Relaxed structures from a DFT study of MoSi2 (I4/mmm); C11b structure, under a constant hydrostatic pressure of 8 GPa, in tension along [001]

They can include metastable forms, forms that only their symmetry keeps from distorting, and reference structures, such as a clean host or a free molecule. Many lattices were held, and may come from another functional.

The crystal (MoSi2), relaxed in r2SCAN with its tensile strain held at 1% and its other strains free, under a hydrostatic pressure of 8 GPa:
{"group": "I4/mmm", "cell": {"a": 3.157, "c": 7.821}, "sites": [["Mo", "2a", 0, 0, 0], ["Si", "4e", 0, 0, 0.3349]]}

The crystal (MoSi2), relaxed in r2SCAN with its tensile strain held at 2.5% and its other strains free, under a hydrostatic pressure of 8 GPa:
{"group": "I4/mmm", "cell": {"a": 3.148, "c": 7.937}, "sites": [["Mo", "2a", 0, 0, 0], ["Si", "4e", 0, 0, 0.3351]]}

The crystal (MoSi2), relaxed in r2SCAN with its tensile strain held at 5% and its other strains free, under a hydrostatic pressure of 8 GPa:
{"group": "I4/mmm", "cell": {"a": 3.134, "c": 8.131}, "sites": [["Mo", "2a", 0, 0, 0], ["Si", "4e", 0, 0, 0.3358]]}

The crystal (MoSi2), relaxed in r2SCAN with its tensile strain held at 7.5% and its other strains free, under a hydrostatic pressure of 8 GPa:
{"group": "I4/mmm", "cell": {"a": 3.12, "c": 8.324}, "sites": [["Mo", "2a", 0, 0, 0], ["Si", "4e", 0, 0, 0.3368]]}

The crystal (MoSi2), relaxed in r2SCAN with its tensile strain held at 10% and its other strains free, under a hydrostatic pressure of 8 GPa:
{"group": "I4/mmm", "cell": {"a": 3.106, "c": 8.518}, "sites": [["Mo", "2a", 0, 0, 0], ["Si", "4e", 0, 0, 0.338]]}

The crystal (MoSi2), relaxed in r2SCAN with its tensile strain held at 12.5% and its other strains free, under a hydrostatic pressure of 8 GPa:
{"group": "I4/mmm", "cell": {"a": 3.091, "c": 8.711}, "sites": [["Mo", "2a", 0, 0, 0], ["Si", "4e", 0, 0, 0.3394]]}

The crystal (MoSi2), relaxed in r2SCAN with its tensile strain held at 15% and its other strains free, under a hydrostatic pressure of 8 GPa:
{"group": "I4/mmm", "cell": {"a": 3.079, "c": 8.905}, "sites": [["Mo", "2a", 0, 0, 0], ["Si", "4e", 0, 0, 0.3411]]}

The crystal (MoSi2), relaxed in r2SCAN with its tensile strain held at 17.5% and its other strains free, under a hydrostatic pressure of 8 GPa:
{"group": "I4/mmm", "cell": {"a": 3.068, "c": 9.099}, "sites": [["Mo", "2a", 0, 0, 0], ["Si", "4e", 0, 0, 0.3432]]}

The crystal (MoSi2), relaxed in r2SCAN with its tensile strain held at 22.5% and its other strains free, under a hydrostatic pressure of 8 GPa:
{"group": "I4/mmm", "cell": {"a": 3.045, "c": 9.486}, "sites": [["Mo", "2a", 0, 0, 0], ["Si", "4e", 0, 0, 0.3478]]}

The crystal (MoSi2), relaxed in r2SCAN with its tensile strain held at 25% and its other strains free, under a hydrostatic pressure of 8 GPa:
{"group": "I4/mmm", "cell": {"a": 3.031, "c": 9.679}, "sites": [["Mo", "2a", 0, 0, 0], ["Si", "4e", 0, 0, 0.3498]]}

The crystal (MoSi2), relaxed in r2SCAN with its tensile strain held at 20% and its other strains free, under a hydrostatic pressure of 8 GPa:
{"group": "I4/mmm", "cell": {"a": 3.055, "c": 9.292}, "sites": [["Mo", "2a", 0, 0, 0], ["Si", "4e", 0, 0, 0.3452]]}

The crystal (MoSi2), relaxed in PBEsol with its tensile strain held at 1% and its other strains free, under a hydrostatic pressure of 8 GPa:
{"group": "I4/mmm", "cell": {"a": 3.147, "c": 7.825}, "sites": [["Mo", "2a", 0, 0, 0], ["Si", "4e", 0, 0, 0.3348]]}

The crystal (MoSi2), relaxed in PBEsol with its tensile strain held at 2.5% and its other strains free, under a hydrostatic pressure of 8 GPa:
{"group": "I4/mmm", "cell": {"a": 3.138, "c": 7.942}, "sites": [["Mo", "2a", 0, 0, 0], ["Si", "4e", 0, 0, 0.335]]}

The crystal (MoSi2), relaxed in PBEsol with its tensile strain held at 5% and its other strains free, under a hydrostatic pressure of 8 GPa:
{"group": "I4/mmm", "cell": {"a": 3.123, "c": 8.135}, "sites": [["Mo", "2a", 0, 0, 0], ["Si", "4e", 0, 0, 0.3357]]}

The crystal (MoSi2), relaxed in PBEsol with its tensile strain held at 7.5% and its other strains free, under a hydrostatic pressure of 8 GPa:
{"group": "I4/mmm", "cell": {"a": 3.109, "c": 8.329}, "sites": [["Mo", "2a", 0, 0, 0], ["Si", "4e", 0, 0, 0.3366]]}

The crystal (MoSi2), relaxed in PBEsol with its tensile strain held at 10% and its other strains free, under a hydrostatic pressure of 8 GPa:
{"group": "I4/mmm", "cell": {"a": 3.093, "c": 8.523}, "sites": [["Mo", "2a", 0, 0, 0], ["Si", "4e", 0, 0, 0.3376]]}

The crystal (MoSi2), relaxed in PBEsol with its tensile strain held at 12.5% and its other strains free, under a hydrostatic pressure of 8 GPa:
{"group": "I4/mmm", "cell": {"a": 3.079, "c": 8.717}, "sites": [["Mo", "2a", 0, 0, 0], ["Si", "4e", 0, 0, 0.3391]]}

The crystal (MoSi2), relaxed in PBEsol with its tensile strain held at 15% and its other strains free, under a hydrostatic pressure of 8 GPa:
{"group": "I4/mmm", "cell": {"a": 3.067, "c": 8.91}, "sites": [["Mo", "2a", 0, 0, 0], ["Si", "4e", 0, 0, 0.341]]}

The crystal (MoSi2), relaxed in PBEsol with its tensile strain held at 17.5% and its other strains free, under a hydrostatic pressure of 8 GPa:
{"group": "I4/mmm", "cell": {"a": 3.053, "c": 9.104}, "sites": [["Mo", "2a", 0, 0, 0], ["Si", "4e", 0, 0, 0.3428]]}

The crystal (MoSi2), relaxed in PBEsol with its tensile strain held at 22.5% and its other strains free, under a hydrostatic pressure of 8 GPa:
{"group": "I4/mmm", "cell": {"a": 3.021, "c": 9.491}, "sites": [["Mo", "2a", 0, 0, 0], ["Si", "4e", 0, 0, 0.3458]]}

The crystal (MoSi2), relaxed in PBEsol with its tensile strain held at 25% and its other strains free, under a hydrostatic pressure of 8 GPa:
{"group": "I4/mmm", "cell": {"a": 3.006, "c": 9.685}, "sites": [["Mo", "2a", 0, 0, 0], ["Si", "4e", 0, 0, 0.3475]]}

The crystal (MoSi2), relaxed in PBEsol with its tensile strain held at 20% and its other strains free, under a hydrostatic pressure of 8 GPa:
{"group": "I4/mmm", "cell": {"a": 3.037, "c": 9.298}, "sites": [["Mo", "2a", 0, 0, 0], ["Si", "4e", 0, 0, 0.3441]]}

The crystal (MoSi2), relaxed in RPBE with its tensile strain held at 1% and its other strains free, under a hydrostatic pressure of 8 GPa:
{"group": "I4/mmm", "cell": {"a": 3.181, "c": 7.894}, "sites": [["Mo", "2a", 0, 0, 0], ["Si", "4e", 0, 0, 0.3346]]}

The crystal (MoSi2), relaxed in RPBE with its tensile strain held at 2.5% and its other strains free, under a hydrostatic pressure of 8 GPa:
{"group": "I4/mmm", "cell": {"a": 3.172, "c": 8.011}, "sites": [["Mo", "2a", 0, 0, 0], ["Si", "4e", 0, 0, 0.3349]]}

The crystal (MoSi2), relaxed in RPBE with its tensile strain held at 5% and its other strains free, under a hydrostatic pressure of 8 GPa:
{"group": "I4/mmm", "cell": {"a": 3.158, "c": 8.207}, "sites": [["Mo", "2a", 0, 0, 0], ["Si", "4e", 0, 0, 0.3355]]}

The crystal (MoSi2), relaxed in RPBE with its tensile strain held at 7.5% and its other strains free, under a hydrostatic pressure of 8 GPa:
{"group": "I4/mmm", "cell": {"a": 3.143, "c": 8.402}, "sites": [["Mo", "2a", 0, 0, 0], ["Si", "4e", 0, 0, 0.3364]]}

The crystal (MoSi2), relaxed in RPBE with its tensile strain held at 10% and its other strains free, under a hydrostatic pressure of 8 GPa:
{"group": "I4/mmm", "cell": {"a": 3.128, "c": 8.597}, "sites": [["Mo", "2a", 0, 0, 0], ["Si", "4e", 0, 0, 0.3374]]}

The crystal (MoSi2), relaxed in RPBE with its tensile strain held at 12.5% and its other strains free, under a hydrostatic pressure of 8 GPa:
{"group": "I4/mmm", "cell": {"a": 3.114, "c": 8.793}, "sites": [["Mo", "2a", 0, 0, 0], ["Si", "4e", 0, 0, 0.3389]]}

The crystal (MoSi2), relaxed in RPBE with its tensile strain held at 15% and its other strains free, under a hydrostatic pressure of 8 GPa:
{"group": "I4/mmm", "cell": {"a": 3.102, "c": 8.988}, "sites": [["Mo", "2a", 0, 0, 0], ["Si", "4e", 0, 0, 0.3408]]}

The crystal (MoSi2), relaxed in RPBE with its tensile strain held at 17.5% and its other strains free, under a hydrostatic pressure of 8 GPa:
{"group": "I4/mmm", "cell": {"a": 3.089, "c": 9.184}, "sites": [["Mo", "2a", 0, 0, 0], ["Si", "4e", 0, 0, 0.3427]]}

The crystal (MoSi2), relaxed in RPBE with its tensile strain held at 22.5% and its other strains free, under a hydrostatic pressure of 8 GPa:
{"group": "I4/mmm", "cell": {"a": 3.059, "c": 9.574}, "sites": [["Mo", "2a", 0, 0, 0], ["Si", "4e", 0, 0, 0.3458]]}

The crystal (MoSi2), relaxed in RPBE with its tensile strain held at 25% and its other strains free, under a hydrostatic pressure of 8 GPa:
{"group": "I4/mmm", "cell": {"a": 3.044, "c": 9.77}, "sites": [["Mo", "2a", 0, 0, 0], ["Si", "4e", 0, 0, 0.3475]]}

The crystal (MoSi2), relaxed in RPBE with its tensile strain held at 20% and its other strains free, under a hydrostatic pressure of 8 GPa:
{"group": "I4/mmm", "cell": {"a": 3.073, "c": 9.379}, "sites": [["Mo", "2a", 0, 0, 0], ["Si", "4e", 0, 0, 0.344]]}
